Relaxed structures: P63/mmc Al5C3N(0001) on F-43m GaAs(110)

10 cells of Al5C3N(0001) on 4 of GaAs(110), with [1-100] along [001]; the film is strained by −1.8% and −3.8% in the plane and +1.3% along its normal. The learned potential PET-MAD placed the film on the substrate, for up to three pairs of terminations. DFT then relaxed up to 6 Å on each side of the interface, with the rest of the substrate held and the rest of the film rigid, and the same atoms of each slab alone.

The interface (100 Al, 48 As, 60 C, 48 Ga and 20 N atoms), relaxed in r2SCAN+rVV10:
276
Lattice="0 5.6497 0 -15.9798 0 0 0 0 57.6" pbc="T T F"
As -11.993 1.229 6.786
As -7.998 1.229 6.786
As -4.003 1.229 6.786
As -0.008 1.229 6.786
Ga -13.99 2.421 7.455
Ga -9.995 2.421 7.455
Ga -6 2.421 7.455
Ga -2.005 2.421 7.455
Ga -11.986 0.015 8.94
Ga -7.991 0.015 8.94
Ga -3.996 0.015 8.94
Ga -0.001 0.015 8.94
As -13.985 4.246 9.04
As -9.99 4.246 9.04
As -5.995 4.246 9.04
As -2 4.246 9.04
As -11.986 1.387 11.005
As -7.991 1.387 11.005
As -3.996 1.387 11.005
As -0.001 1.387 11.005
Ga -13.982 2.811 11.037
Ga -9.988 2.811 11.037
Ga -5.992 2.811 11.037
Ga -1.998 2.811 11.037
Ga -11.985 0 13.019
Ga -7.99 0 13.019
Ga -3.995 0 13.019
Ga 0 0 13.019
As -13.982 4.237 13.019
As -9.987 4.237 13.019
As -5.992 4.237 13.019
As -1.998 4.237 13.019
As -11.985 1.412 15.016
As -7.99 1.412 15.016
As -3.995 1.412 15.016
As 0 1.412 15.016
Ga -13.982 2.825 15.016
Ga -9.987 2.825 15.016
Ga -5.992 2.825 15.016
Ga -1.998 2.825 15.016
Ga -11.985 0 17.014
Ga -7.99 0 17.014
Ga -3.995 0 17.014
Ga 0 0 17.014
As -13.982 4.237 17.014
As -9.987 4.237 17.014
As -5.992 4.237 17.014
As -1.998 4.237 17.014
As -11.985 1.412 19.011
As -7.99 1.412 19.011
As -3.995 1.412 19.011
As 0 1.412 19.011
Ga -13.982 2.825 19.011
Ga -9.987 2.825 19.011
Ga -5.992 2.825 19.011
Ga -1.998 2.825 19.011
Ga -11.985 0 21.009
Ga -7.99 0 21.009
Ga -3.995 0 21.009
Ga 0 0 21.009
As -13.982 4.237 21.009
As -9.987 4.237 21.009
As -5.992 4.237 21.009
As -1.998 4.237 21.009
As -11.985 1.412 23.006
As -7.99 1.412 23.006
As -3.995 1.412 23.006
As 0 1.412 23.006
Ga -13.982 2.825 23.006
Ga -9.987 2.825 23.006
Ga -5.992 2.825 23.006
Ga -1.998 2.825 23.006
As -5.957 4.211 25.025
As -2.037 4.211 25.026
As -13.996 4.255 24.977
As -9.978 4.254 24.977
Ga -11.987 5.64 24.959
Ga -7.956 5.627 24.977
Ga -0.038 5.628 24.978
Ga -3.997 0.036 25.094
As -11.989 1.508 26.895
As -7.968 1.48 26.927
As -0.03 1.482 26.927
Ga -14.01 2.866 26.98
Ga -9.967 2.866 26.98
Ga -5.899 2.808 27.055
Ga -2.099 2.809 27.056
As -3.999 1.275 27.273
Ga -11.99 5.381 28.459
Ga -8.001 5.369 28.53
Ga -0.001 5.37 28.529
As -6.12 4.052 29.129
As -1.883 4.056 29.13
As -13.956 4.167 29.055
As -10.027 4.165 29.055
Ga -4.004 5.346 29.474
C -4.01 5.575 31.623
Al -13.614 3.686 31.665
Al -10.386 3.686 31.665
Al -7.174 3.671 31.654
Al -0.846 3.672 31.652
Al -15.18 0.88 31.835
Al -12.001 0.881 31.844
Al -8.82 0.879 31.834
Al -5.675 0.916 31.755
Al -2.344 0.917 31.756
Al -4.011 3.614 31.785
C -15.223 2.745 32.068
C -8.777 2.744 32.069
C -12 2.753 32.057
C -7.211 5.543 32.067
C -0.81 5.543 32.069
C -13.595 5.555 32.1
C -10.405 5.555 32.099
C -5.599 2.734 32.172
C -2.421 2.735 32.171
Al -15.194 2.774 33.983
Al -12 2.777 33.976
Al -8.806 2.774 33.983
Al -13.59 5.562 34.013
Al -10.411 5.562 34.013
Al -7.227 5.557 33.998
Al -4.01 5.59 33.969
Al -0.794 5.557 33.999
Al -5.628 2.759 34.053
Al -2.392 2.76 34.052
C -5.591 0.847 34.985
C -2.429 0.847 34.985
C -15.201 0.859 35.018
C -12 0.863 35.023
C -8.8 0.859 35.018
C -13.6 3.686 35.022
C -10.4 3.686 35.022
C -7.207 3.692 35.035
C -4.01 3.726 34.99
C -0.814 3.692 35.035
Al -13.591 1.801 36.008
Al -10.41 1.801 36.008
Al -7.239 1.798 36.012
Al -4.01 1.773 36.011
Al -0.782 1.798 36.012
Al -15.189 4.622 36.02
Al -12 4.621 36.017
Al -8.812 4.622 36.02
Al -5.609 4.637 36.017
Al -2.412 4.636 36.017
C -13.598 1.805 37.931
C -10.402 1.805 37.931
C -7.207 1.805 37.931
C -4.011 1.805 37.931
C -0.815 1.805 37.931
C -15.196 4.63 37.931
C -12 4.63 37.931
C -8.805 4.63 37.931
C -5.609 4.63 37.931
C -2.413 4.63 37.931
Al -15.196 0.847 38.244
Al -12 0.847 38.244
Al -8.804 0.847 38.244
Al -5.608 0.847 38.244
Al -2.413 0.847 38.244
Al -13.598 3.671 38.244
Al -10.402 3.671 38.244
Al -7.206 3.671 38.244
Al -4.01 3.671 38.244
Al -0.814 3.671 38.244
N -15.196 0.848 40.27
N -12 0.848 40.27
N -8.804 0.848 40.27
N -5.609 0.848 40.27
N -2.413 0.848 40.27
Al -13.598 1.806 40.269
Al -10.402 1.806 40.269
Al -7.207 1.806 40.269
Al -4.011 1.806 40.269
Al -0.815 1.806 40.269
N -13.598 3.673 40.27
N -10.402 3.673 40.27
N -7.207 3.673 40.27
N -4.011 3.673 40.27
N -0.815 3.673 40.27
Al -15.196 4.631 40.269
Al -12.001 4.631 40.269
Al -8.805 4.631 40.269
Al -5.609 4.631 40.269
Al -2.413 4.631 40.269
Al -15.196 0.848 42.297
Al -12 0.848 42.297
Al -8.804 0.848 42.297
Al -5.608 0.848 42.297
Al -2.412 0.848 42.297
Al -13.598 3.673 42.297
Al -10.402 3.673 42.297
Al -7.206 3.673 42.297
Al -4.01 3.673 42.297
Al -0.814 3.673 42.297
C -13.598 1.807 42.61
C -10.402 1.807 42.61
C -7.206 1.807 42.61
C -4.011 1.807 42.61
C -0.814 1.807 42.61
C -15.196 4.632 42.61
C -12 4.632 42.61
C -8.804 4.632 42.61
C -5.608 4.632 42.61
C -2.413 4.632 42.61
Al -13.598 1.8 44.526
Al -10.402 1.8 44.526
Al -7.206 1.8 44.526
Al -4.01 1.8 44.526
Al -0.814 1.8 44.526
Al -15.196 4.624 44.526
Al -12 4.624 44.526
Al -8.804 4.624 44.526
Al -5.608 4.624 44.526
Al -2.412 4.624 44.526
C -15.195 0.863 45.526
C -11.999 0.863 45.526
C -8.803 0.863 45.526
C -5.607 0.863 45.526
C -2.412 0.863 45.526
C -13.597 3.688 45.526
C -10.401 3.688 45.526
C -7.205 3.688 45.526
C -4.01 3.688 45.526
C -0.814 3.688 45.526
Al -15.195 2.752 46.526
Al -11.999 2.752 46.526
Al -8.803 2.752 46.526
Al -5.607 2.752 46.526
Al -2.411 2.752 46.526
Al -13.597 5.577 46.526
Al -10.401 5.577 46.526
Al -7.205 5.577 46.526
Al -4.009 5.577 46.526
Al -0.813 5.577 46.526
C -15.194 2.751 48.433
C -11.998 2.751 48.433
C -8.803 2.751 48.433
C -5.606 2.751 48.433
C -2.41 2.751 48.433
C -13.596 5.576 48.433
C -10.4 5.576 48.433
C -7.204 5.576 48.433
C -4.008 5.576 48.433
C -0.813 5.576 48.433
Al -15.195 0.886 48.771
Al -11.999 0.886 48.771
Al -8.803 0.886 48.771
Al -5.607 0.886 48.771
Al -2.411 0.886 48.771
Al -13.597 3.711 48.771
Al -10.401 3.711 48.771
Al -7.205 3.711 48.771
Al -4.009 3.711 48.771
Al -0.813 3.711 48.771
Al -15.193 2.754 50.694
Al -11.998 2.754 50.694
Al -8.802 2.754 50.694
Al -5.606 2.754 50.694
Al -2.41 2.754 50.694
Al -13.595 5.579 50.694
Al -10.399 5.579 50.694
Al -7.204 5.579 50.694
Al -4.008 5.579 50.694
Al -0.812 5.579 50.694
N -15.193 0.885 50.832
N -11.997 0.885 50.832
N -8.801 0.885 50.832
N -5.605 0.885 50.832
N -2.409 0.885 50.832
N -13.595 3.71 50.832
N -10.399 3.71 50.832
N -7.203 3.71 50.832
N -4.007 3.71 50.832
N -0.811 3.71 50.832

The strained slab of P63/mmc Al5C3N(0001) alone (100 Al, 60 C and 20 N atoms), relaxed in r2SCAN+rVV10:
180
Lattice="0 5.6497 0 -15.9798 0 0 0 0 33.6" pbc="T T F"
Al -15.201 0.88 7.296
Al -12.005 0.88 7.296
Al -8.809 0.88 7.296
Al -5.613 0.88 7.296
Al -2.417 0.88 7.296
Al -13.603 3.705 7.296
Al -10.407 3.705 7.296
Al -7.211 3.705 7.296
Al -4.015 3.705 7.296
Al -0.819 3.705 7.296
C -15.201 2.748 7.563
C -12.005 2.748 7.563
C -8.809 2.748 7.563
C -5.613 2.748 7.563
C -2.417 2.748 7.563
C -13.603 5.573 7.563
C -10.407 5.573 7.563
C -7.211 5.573 7.563
C -4.015 5.573 7.563
C -0.819 5.573 7.563
Al -15.2 2.758 9.496
Al -12.004 2.758 9.496
Al -8.808 2.758 9.496
Al -5.612 2.758 9.496
Al -2.417 2.758 9.496
Al -13.602 5.582 9.496
Al -10.406 5.582 9.496
Al -7.21 5.582 9.496
Al -4.014 5.582 9.496
Al -0.819 5.582 9.496
C -15.2 0.868 10.504
C -12.004 0.868 10.504
C -8.808 0.868 10.504
C -5.612 0.868 10.504
C -2.416 0.868 10.504
C -13.602 3.692 10.504
C -10.406 3.692 10.504
C -7.21 3.692 10.504
C -4.014 3.692 10.504
C -0.818 3.692 10.504
Al -13.602 1.802 11.507
Al -10.406 1.802 11.507
Al -7.21 1.802 11.507
Al -4.014 1.802 11.507
Al -0.819 1.802 11.507
Al -15.2 4.627 11.507
Al -12.004 4.627 11.507
Al -8.808 4.627 11.507
Al -5.612 4.627 11.507
Al -2.417 4.627 11.507
C -13.603 1.81 13.422
C -10.407 1.81 13.422
C -7.211 1.81 13.422
C -4.015 1.81 13.422
C -0.819 1.81 13.422
C -15.201 4.634 13.422
C -12.005 4.634 13.422
C -8.809 4.634 13.422
C -5.613 4.634 13.422
C -2.417 4.634 13.422
Al -15.201 0.851 13.735
Al -12.005 0.851 13.735
Al -8.809 0.851 13.735
Al -5.613 0.851 13.735
Al -2.417 0.851 13.735
Al -13.603 3.676 13.735
Al -10.407 3.676 13.735
Al -7.211 3.676 13.735
Al -4.015 3.676 13.735
Al -0.819 3.676 13.735
N -15.201 0.852 15.761
N -12.005 0.852 15.761
N -8.809 0.852 15.761
N -5.613 0.852 15.761
N -2.417 0.852 15.761
Al -13.603 1.811 15.76
Al -10.407 1.811 15.76
Al -7.211 1.811 15.76
Al -4.015 1.811 15.76
Al -0.819 1.811 15.76
N -13.603 3.677 15.761
N -10.407 3.677 15.761
N -7.211 3.677 15.761
N -4.015 3.677 15.761
N -0.819 3.677 15.761
Al -15.201 4.635 15.76
Al -12.005 4.635 15.76
Al -8.809 4.635 15.76
Al -5.613 4.635 15.76
Al -2.417 4.635 15.76
Al -15.2 0.852 17.788
Al -12.005 0.852 17.788
Al -8.809 0.852 17.788
Al -5.613 0.852 17.788
Al -2.417 0.852 17.788
Al -13.602 3.677 17.788
Al -10.406 3.677 17.788
Al -7.211 3.677 17.788
Al -4.015 3.677 17.788
Al -0.819 3.677 17.788
C -13.603 1.811 18.101
C -10.407 1.811 18.101
C -7.211 1.811 18.101
C -4.015 1.811 18.101
C -0.819 1.811 18.101
C -15.201 4.636 18.101
C -12.005 4.636 18.101
C -8.809 4.636 18.101
C -5.613 4.636 18.101
C -2.417 4.636 18.101
Al -13.602 1.804 20.017
Al -10.406 1.804 20.017
Al -7.21 1.804 20.017
Al -4.014 1.804 20.017
Al -0.818 1.804 20.017
Al -15.2 4.629 20.017
Al -12.004 4.629 20.017
Al -8.808 4.629 20.017
Al -5.612 4.629 20.017
Al -2.416 4.629 20.017
C -15.2 0.867 21.017
C -12.004 0.867 21.017
C -8.808 0.867 21.017
C -5.612 0.867 21.017
C -2.416 0.867 21.017
C -13.602 3.692 21.017
C -10.406 3.692 21.017
C -7.21 3.692 21.017
C -4.014 3.692 21.017
C -0.818 3.692 21.017
Al -15.2 2.757 22.017
Al -12.004 2.757 22.017
Al -8.808 2.757 22.017
Al -5.612 2.757 22.017
Al -2.416 2.757 22.017
Al -13.602 5.582 22.017
Al -10.406 5.582 22.017
Al -7.21 5.582 22.017
Al -4.014 5.582 22.017
Al -0.818 5.582 22.017
C -15.199 2.755 23.924
C -12.003 2.755 23.924
C -8.807 2.755 23.924
C -5.611 2.755 23.924
C -2.415 2.755 23.924
C -13.601 5.58 23.924
C -10.405 5.58 23.924
C -7.209 5.58 23.924
C -4.013 5.58 23.924
C -0.817 5.58 23.924
Al -15.199 0.89 24.262
Al -12.003 0.89 24.262
Al -8.807 0.89 24.262
Al -5.612 0.89 24.262
Al -2.416 0.89 24.262
Al -13.601 3.715 24.262
Al -10.405 3.715 24.262
Al -7.21 3.715 24.262
Al -4.013 3.715 24.262
Al -0.818 3.715 24.262
Al -15.198 2.758 26.185
Al -12.002 2.758 26.185
Al -8.806 2.758 26.185
Al -5.61 2.758 26.185
Al -2.414 2.758 26.185
Al -13.6 5.583 26.185
Al -10.404 5.583 26.185
Al -7.208 5.583 26.185
Al -4.012 5.583 26.185
Al -0.816 5.583 26.185
N -15.197 0.89 26.323
N -12.001 0.89 26.323
N -8.805 0.89 26.323
N -5.609 0.89 26.323
N -2.413 0.89 26.323
N -13.599 3.715 26.323
N -10.403 3.715 26.323
N -7.207 3.715 26.323
N -4.011 3.715 26.323
N -0.815 3.715 26.323

The interface (100 Al, 48 As, 60 C, 48 Ga and 20 N atoms), relaxed in r2SCAN+rVV10:
276
Lattice="0 5.6497 0 -15.9798 0 0 0 0 57.6" pbc="T T F"
As -11.993 1.229 6.559
As -7.998 1.229 6.559
As -4.003 1.229 6.559
As -0.008 1.229 6.559
Ga -13.99 2.421 7.228
Ga -9.995 2.421 7.228
Ga -6 2.421 7.228
Ga -2.005 2.421 7.228
Ga -11.986 0.015 8.712
Ga -7.991 0.015 8.712
Ga -3.996 0.015 8.712
Ga -0.001 0.015 8.712
As -13.985 4.246 8.812
As -9.99 4.246 8.812
As -5.995 4.246 8.812
As -2 4.246 8.812
As -11.986 1.387 10.778
As -7.991 1.387 10.778
As -3.996 1.387 10.778
As -0.001 1.387 10.778
Ga -13.982 2.811 10.81
Ga -9.988 2.811 10.81
Ga -5.992 2.811 10.81
Ga -1.998 2.811 10.81
Ga -11.985 0 12.791
Ga -7.99 0 12.791
Ga -3.995 0 12.791
Ga 0 0 12.791
As -13.982 4.237 12.791
As -9.987 4.237 12.791
As -5.992 4.237 12.791
As -1.998 4.237 12.791
As -11.985 1.412 14.789
As -7.99 1.412 14.789
As -3.995 1.412 14.789
As 0 1.412 14.789
Ga -13.982 2.825 14.789
Ga -9.987 2.825 14.789
Ga -5.992 2.825 14.789
Ga -1.998 2.825 14.789
Ga -11.985 0 16.787
Ga -7.99 0 16.787
Ga -3.995 0 16.787
Ga 0 0 16.787
As -13.982 4.237 16.787
As -9.987 4.237 16.787
As -5.992 4.237 16.787
As -1.998 4.237 16.787
As -11.985 1.412 18.784
As -7.99 1.412 18.784
As -3.995 1.412 18.784
As 0 1.412 18.784
Ga -13.982 2.825 18.784
Ga -9.987 2.825 18.784
Ga -5.992 2.825 18.784
Ga -1.998 2.825 18.784
Ga -11.985 0 20.781
Ga -7.99 0 20.781
Ga -3.995 0 20.781
Ga 0 0 20.781
As -13.982 4.237 20.781
As -9.987 4.237 20.781
As -5.992 4.237 20.781
As -1.998 4.237 20.781
As -11.985 1.412 22.779
As -7.99 1.412 22.779
As -3.995 1.412 22.779
As 0 1.412 22.779
Ga -13.982 2.825 22.779
Ga -9.987 2.825 22.779
Ga -5.992 2.825 22.779
Ga -1.998 2.825 22.779
As -13.985 4.226 24.783
As -9.991 4.224 24.801
As -5.994 4.229 24.786
As -2 4.224 24.78
Ga -11.986 5.643 24.763
Ga -7.994 5.643 24.759
Ga -3.997 5.645 24.763
Ga -0.003 5.643 24.765
As -7.989 1.462 26.741
As -11.991 1.445 26.758
As -4 1.436 26.762
As -0.003 1.423 26.77
Ga -13.996 2.857 26.829
Ga -5.985 2.869 26.841
Ga -1.998 2.85 26.822
Ga -9.995 2.854 26.859
Ga -7.966 5.326 28.338
Ga -12.02 5.308 28.37
Ga -3.989 5.287 28.373
Ga -0.009 5.273 28.391
As -2.011 4.049 28.957
As -13.976 4.057 28.97
As -9.976 4.147 28.97
As -6.009 4.093 28.978
Al -9.78 3.742 31.764
N -8.18 2.794 31.935
N -14.575 2.763 32.019
N -11.372 2.786 31.955
N -4.963 2.772 31.995
N -1.775 2.76 32.032
Al -6.564 3.738 32.023
N -12.963 5.607 31.965
N -9.77 5.611 31.952
N -6.577 5.616 31.967
N -3.381 5.598 31.97
N -0.181 5.593 31.966
Al -14.564 0.904 32.141
Al -11.368 0.92 32.147
Al -8.174 0.925 32.145
Al -4.976 0.911 32.142
Al -1.78 0.9 32.145
Al -12.979 3.731 32.093
Al -3.368 3.725 32.123
Al -0.185 3.722 32.146
Al -14.553 2.775 34.05
Al -11.325 2.813 34.005
Al -8.209 2.822 33.994
Al -4.993 2.787 34.034
Al -12.953 5.599 34.045
Al -9.767 5.565 34.008
Al -6.586 5.596 34.031
Al -1.783 2.771 34.058
Al -3.386 5.596 34.058
Al -0.179 5.595 34.066
C -11.356 0.927 34.337
C -8.182 0.933 34.329
C -14.559 0.904 34.375
C -4.983 0.913 34.366
C -1.781 0.9 34.378
C -12.953 3.733 34.363
C -9.769 3.748 34.448
C -6.588 3.738 34.368
C -3.383 3.732 34.379
C -0.18 3.73 34.383
Al -14.557 0.903 36.292
Al -11.355 0.914 36.265
Al -8.181 0.917 36.259
Al -4.985 0.907 36.285
Al -1.782 0.902 36.294
Al -12.951 3.728 36.28
Al -9.768 3.735 36.319
Al -6.588 3.73 36.28
Al -3.385 3.729 36.292
Al -0.179 3.729 36.295
C -14.564 2.797 37.291
C -11.368 2.797 37.291
C -8.172 2.797 37.291
C -4.976 2.797 37.291
C -1.78 2.797 37.291
C -12.966 5.622 37.291
C -9.77 5.622 37.291
C -6.574 5.622 37.291
C -3.378 5.622 37.291
C -0.182 5.622 37.291
Al -12.966 1.861 38.291
Al -9.77 1.861 38.291
Al -6.574 1.861 38.291
Al -3.378 1.861 38.291
Al -0.182 1.861 38.291
Al -14.564 4.686 38.291
Al -11.368 4.686 38.291
Al -8.172 4.686 38.291
Al -4.976 4.686 38.291
Al -1.78 4.686 38.291
C -12.967 1.853 40.208
C -9.771 1.853 40.208
C -6.575 1.853 40.208
C -3.379 1.853 40.208
C -0.183 1.853 40.208
C -14.565 4.678 40.208
C -11.369 4.678 40.208
C -8.173 4.678 40.208
C -4.977 4.678 40.208
C -1.781 4.678 40.208
Al -14.565 2.812 40.52
Al -11.369 2.812 40.52
Al -8.173 2.812 40.52
Al -4.977 2.812 40.52
Al -1.781 2.812 40.52
Al -12.967 5.637 40.52
Al -9.771 5.637 40.52
Al -6.575 5.637 40.52
Al -3.379 5.637 40.52
Al -0.183 5.637 40.52
Al -12.967 1.853 42.545
Al -9.771 1.853 42.545
Al -6.575 1.853 42.545
Al -3.379 1.853 42.545
Al -0.183 1.853 42.545
N -14.565 2.811 42.546
N -11.369 2.811 42.546
N -8.173 2.811 42.546
N -4.977 2.811 42.546
N -1.781 2.811 42.546
Al -14.565 4.678 42.545
Al -11.369 4.678 42.545
Al -8.173 4.678 42.545
Al -4.977 4.678 42.545
Al -1.781 4.678 42.545
N -12.967 5.636 42.546
N -9.771 5.636 42.546
N -6.575 5.636 42.546
N -3.379 5.636 42.546
N -0.183 5.636 42.546
Al -14.565 2.811 44.573
Al -11.369 2.811 44.573
Al -8.173 2.811 44.573
Al -4.977 2.811 44.573
Al -1.781 2.811 44.573
Al -12.967 5.636 44.573
Al -9.771 5.636 44.573
Al -6.575 5.636 44.573
Al -3.379 5.636 44.573
Al -0.183 5.636 44.573
C -12.967 1.852 44.886
C -9.771 1.852 44.886
C -6.575 1.852 44.886
C -3.379 1.852 44.886
C -0.183 1.852 44.886
C -14.565 4.677 44.886
C -11.369 4.677 44.886
C -8.173 4.677 44.886
C -4.977 4.677 44.886
C -1.781 4.677 44.886
Al -12.966 1.86 46.798
Al -9.77 1.86 46.798
Al -6.575 1.86 46.798
Al -3.379 1.86 46.798
Al -0.183 1.86 46.798
Al -14.564 4.685 46.798
Al -11.368 4.685 46.798
Al -8.172 4.685 46.798
Al -4.977 4.685 46.798
Al -1.781 4.685 46.798
C -14.564 2.797 47.788
C -11.368 2.797 47.788
C -8.172 2.797 47.788
C -4.976 2.797 47.788
C -1.78 2.797 47.788
C -12.966 5.622 47.788
C -9.77 5.622 47.788
C -6.574 5.622 47.788
C -3.378 5.622 47.788
C -0.182 5.622 47.788
Al -14.561 0.907 48.808
Al -11.365 0.907 48.808
Al -8.169 0.907 48.808
Al -4.973 0.907 48.808
Al -1.777 0.907 48.808
Al -12.963 3.732 48.808
Al -9.767 3.732 48.808
Al -6.571 3.732 48.808
Al -3.375 3.732 48.808
Al -0.179 3.732 48.808
C -14.567 0.913 50.743
C -11.371 0.913 50.743
C -8.175 0.913 50.743
C -4.979 0.913 50.743
C -1.783 0.913 50.743
C -12.969 3.738 50.743
C -9.773 3.738 50.743
C -6.577 3.738 50.743
C -3.381 3.738 50.743
C -0.185 3.738 50.743
Al -14.567 2.779 51.03
Al -11.371 2.779 51.03
Al -8.175 2.779 51.03
Al -4.979 2.779 51.03
Al -1.783 2.779 51.03
Al -12.969 5.604 51.03
Al -9.773 5.604 51.03
Al -6.577 5.604 51.03
Al -3.381 5.604 51.03
Al -0.185 5.604 51.03

The strained slab of P63/mmc Al5C3N(0001) alone (100 Al, 60 C and 20 N atoms), relaxed in r2SCAN+rVV10:
180
Lattice="0 5.6497 0 -15.9798 0 0 0 0 33.6" pbc="T T F"
N -14.564 2.793 7.275
N -11.368 2.793 7.275
N -8.172 2.794 7.275
N -4.976 2.793 7.275
N -1.78 2.794 7.275
N -12.966 5.618 7.275
N -9.77 5.618 7.275
N -6.574 5.618 7.275
N -3.378 5.618 7.275
N -0.182 5.618 7.275
Al -14.564 0.925 7.41
Al -11.368 0.925 7.41
Al -8.172 0.925 7.41
Al -4.976 0.925 7.41
Al -1.78 0.925 7.41
Al -9.77 3.75 7.41
Al -6.574 3.75 7.41
Al -3.378 3.75 7.41
Al -0.182 3.75 7.41
Al -12.966 3.75 7.41
Al -14.564 2.794 9.333
Al -11.368 2.794 9.333
Al -8.172 2.794 9.333
Al -4.976 2.794 9.333
Al -1.78 2.794 9.333
Al -12.966 5.619 9.333
Al -9.77 5.619 9.333
Al -6.574 5.619 9.333
Al -3.378 5.619 9.333
Al -0.182 5.619 9.333
C -14.564 0.928 9.666
C -11.368 0.928 9.666
C -8.172 0.928 9.666
C -4.976 0.928 9.666
C -1.78 0.928 9.666
C -12.966 3.753 9.666
C -9.77 3.753 9.666
C -6.574 3.753 9.666
C -3.378 3.753 9.666
C -0.182 3.753 9.666
Al -14.564 0.922 11.579
Al -11.368 0.922 11.579
Al -8.172 0.922 11.579
Al -4.976 0.922 11.579
Al -1.78 0.922 11.579
Al -12.966 3.747 11.579
Al -9.77 3.747 11.579
Al -6.574 3.747 11.579
Al -3.378 3.747 11.579
Al -0.182 3.747 11.579
C -14.564 2.813 12.583
C -11.368 2.813 12.583
C -8.172 2.813 12.583
C -4.976 2.813 12.583
C -1.78 2.813 12.583
C -12.966 5.638 12.583
C -9.77 5.638 12.583
C -6.574 5.638 12.583
C -3.378 5.638 12.583
C -0.182 5.638 12.583
Al -12.966 1.877 13.583
Al -9.77 1.877 13.583
Al -6.574 1.877 13.583
Al -3.378 1.877 13.583
Al -0.182 1.877 13.583
Al -14.564 4.702 13.583
Al -11.368 4.702 13.583
Al -8.172 4.702 13.583
Al -4.976 4.702 13.583
Al -1.78 4.702 13.583
C -12.967 1.869 15.499
C -9.771 1.869 15.499
C -6.575 1.869 15.499
C -3.379 1.869 15.499
C -0.183 1.869 15.499
C -14.565 4.694 15.499
C -11.369 4.694 15.499
C -8.173 4.694 15.499
C -4.977 4.694 15.499
C -1.781 4.694 15.499
Al -12.967 0.003 15.811
Al -9.771 0.003 15.811
Al -6.575 0.003 15.811
Al -3.379 0.003 15.811
Al -0.183 0.003 15.811
Al -14.565 2.828 15.811
Al -11.369 2.828 15.811
Al -8.173 2.828 15.811
Al -4.977 2.828 15.811
Al -1.781 2.828 15.811
N -12.967 0.002 17.838
N -9.771 0.002 17.838
N -6.575 0.002 17.838
N -3.379 0.002 17.838
N -0.183 0.002 17.838
Al -12.967 1.869 17.837
Al -9.771 1.869 17.837
Al -6.575 1.869 17.837
Al -3.379 1.869 17.837
Al -0.183 1.869 17.837
N -14.565 2.827 17.838
N -11.369 2.827 17.838
N -8.173 2.827 17.838
N -4.977 2.827 17.838
N -1.781 2.827 17.838
Al -14.565 4.694 17.837
Al -11.369 4.694 17.837
Al -8.173 4.694 17.837
Al -4.977 4.694 17.837
Al -1.781 4.694 17.837
Al -12.967 0.002 19.864
Al -9.771 0.002 19.864
Al -6.575 0.002 19.864
Al -3.379 0.002 19.864
Al -0.183 0.002 19.864
Al -14.565 2.827 19.864
Al -11.369 2.827 19.864
Al -8.173 2.827 19.864
Al -4.977 2.827 19.864
Al -1.781 2.827 19.864
C -12.967 1.868 20.178
C -9.771 1.868 20.178
C -6.575 1.868 20.178
C -3.379 1.868 20.178
C -0.183 1.868 20.178
C -14.565 4.693 20.178
C -11.369 4.693 20.178
C -8.173 4.693 20.178
C -4.977 4.693 20.178
C -1.781 4.693 20.178
Al -12.967 1.875 22.09
Al -9.771 1.875 22.09
Al -6.575 1.875 22.09
Al -3.379 1.875 22.09
Al -0.183 1.875 22.09
Al -14.564 4.7 22.09
Al -11.369 4.7 22.09
Al -8.173 4.7 22.09
Al -4.977 4.7 22.09
Al -1.781 4.7 22.09
C -14.564 2.812 23.08
C -11.368 2.812 23.08
C -8.172 2.812 23.08
C -4.976 2.812 23.08
C -1.78 2.812 23.08
C -12.966 5.637 23.08
C -9.77 5.637 23.08
C -6.574 5.637 23.08
C -3.378 5.637 23.08
C -0.182 5.637 23.08
Al -14.561 0.922 24.1
Al -11.365 0.922 24.1
Al -8.169 0.922 24.1
Al -4.973 0.922 24.1
Al -1.778 0.922 24.1
Al -12.963 3.747 24.1
Al -9.767 3.747 24.1
Al -6.571 3.747 24.1
Al -3.376 3.747 24.1
Al -0.18 3.747 24.1
C -14.567 0.928 26.034
C -11.371 0.928 26.034
C -8.175 0.928 26.034
C -4.979 0.928 26.034
C -1.783 0.928 26.034
C -12.969 3.753 26.034
C -9.773 3.753 26.034
C -6.577 3.753 26.034
C -3.381 3.753 26.034
C -0.185 3.753 26.034
Al -14.567 2.795 26.321
Al -11.371 2.795 26.321
Al -8.175 2.795 26.321
Al -4.979 2.795 26.321
Al -1.783 2.795 26.321
Al -12.969 5.62 26.321
Al -9.773 5.62 26.321
Al -6.577 5.62 26.321
Al -3.381 5.62 26.321
Al -0.185 5.62 26.321
